Relaxed surfaces of In3Ir (I-4)

Miller indices refer to the conventional cell with roughly a = 11.2 Å, c = 5.5 Å. A slab's termination, or an adsorbate's site, needn't be the most stable one. Unless it was free, the lattice is the bulk crystal's, which may come from another functional.

A (110) slab with H added as an adsorbate (1 H, 12 In and 4 Ir atoms), relaxed in RPBE with the first 8 atoms held:
17
Lattice="5.4827 0 0 2.7413 8.0381 0 0 0 20.7843" pbc="T T F"
In 4.281 7.488 5.869
In 5.517 2.488 6.067
In 2.587 4.649 6.366
Ir 2.767 1.856 6.686
Ir 5.369 5.199 7.121
In 6.953 7.614 7.311
In 4.076 3.15 8.807
In 1.348 1.553 9.034
In 4.057 6.478 9.271
In 6.789 4.946 9.503
In 4.165 0.446 11.082
Ir 2.598 2.87 11.153
Ir 5.48 6.222 11.822
In 5.295 3.404 11.887
In 2.759 5.538 12.204
In 1.447 0.615 12.374
H 5.749 6.22 13.417

A (110) slab with S added as an adsorbate (12 In, 4 Ir and 1 S atoms), relaxed in RPBE with the first 8 atoms held:
17
Lattice="5.4827 0 0 2.7413 8.0381 0 0 0 20.7843" pbc="T T F"
In 4.281 7.488 5.869
In 5.517 2.488 6.067
In 2.587 4.649 6.366
Ir 2.767 1.856 6.686
Ir 5.369 5.199 7.121
In 6.953 7.614 7.311
In 4.076 3.15 8.807
In 1.348 1.553 9.034
In 4.195 6.478 9.334
In 6.908 4.976 9.529
In 4.229 0.469 11.016
Ir 2.582 2.871 11.19
Ir 5.633 6.268 11.688
In 5.226 3.468 11.805
In 1.469 0.715 12.441
In 2.528 5.266 12.609
S 4.47 6.528 13.762

A (110) slab with S added as an adsorbate (12 In, 4 Ir and 1 S atoms), relaxed in RPBE with the first 8 atoms held:
17
Lattice="5.4827 0 0 2.7413 8.0381 0 0 0 20.7843" pbc="T T F"
In 4.281 7.488 5.869
In 5.517 2.488 6.067
In 2.587 4.649 6.366
Ir 2.767 1.856 6.686
Ir 5.369 5.199 7.121
In 6.953 7.614 7.311
In 4.076 3.15 8.807
In 1.348 1.553 9.034
In 3.954 6.498 9.147
In 6.682 4.896 9.534
In 4.125 0.689 11.113
Ir 2.634 2.997 11.138
Ir 5.33 6.479 11.496
In 4.994 3.883 12.176
In 2.503 5.897 12.195
In 1.338 0.676 12.43
S 1.614 3.075 13.376

A (110) slab with S added as an adsorbate (12 In, 4 Ir and 1 S atoms), relaxed in RPBE with the first 8 atoms held:
17
Lattice="5.4827 0 0 2.7413 8.0381 0 0 0 20.7843" pbc="T T F"
In 4.281 7.488 5.869
In 5.517 2.488 6.067
In 2.587 4.649 6.366
Ir 2.767 1.856 6.686
Ir 5.369 5.199 7.121
In 6.953 7.614 7.311
In 4.076 3.15 8.807
In 1.348 1.553 9.034
In 4.141 6.408 9.351
In 6.884 4.923 9.533
In 4.158 0.422 10.565
Ir 2.668 2.743 11.199
Ir 5.662 6.266 11.714
In 5.471 3.252 11.871
In 3.205 5.179 12.342
In 1.581 0.485 12.503
S 7.248 6.961 13.355

A (110) slab (12 In and 4 Ir atoms), relaxed in RPBE with the first 8 atoms held:
16
Lattice="5.4827 0 0 2.7413 8.0381 0 0 0 20.7843" pbc="T T F"
In 4.281 7.488 5.869
In 5.517 2.488 6.067
In 2.587 4.649 6.366
Ir 2.767 1.856 6.686
Ir 5.369 5.199 7.121
In 6.953 7.614 7.311
In 4.076 3.15 8.807
In 1.348 1.553 9.034
In 4.086 6.477 9.242
In 6.822 4.885 9.472
In 4.219 0.439 10.97
Ir 2.631 2.839 11.171
Ir 5.518 6.195 11.584
In 5.334 3.392 11.901
In 2.788 5.569 12.195
In 1.562 0.56 12.446
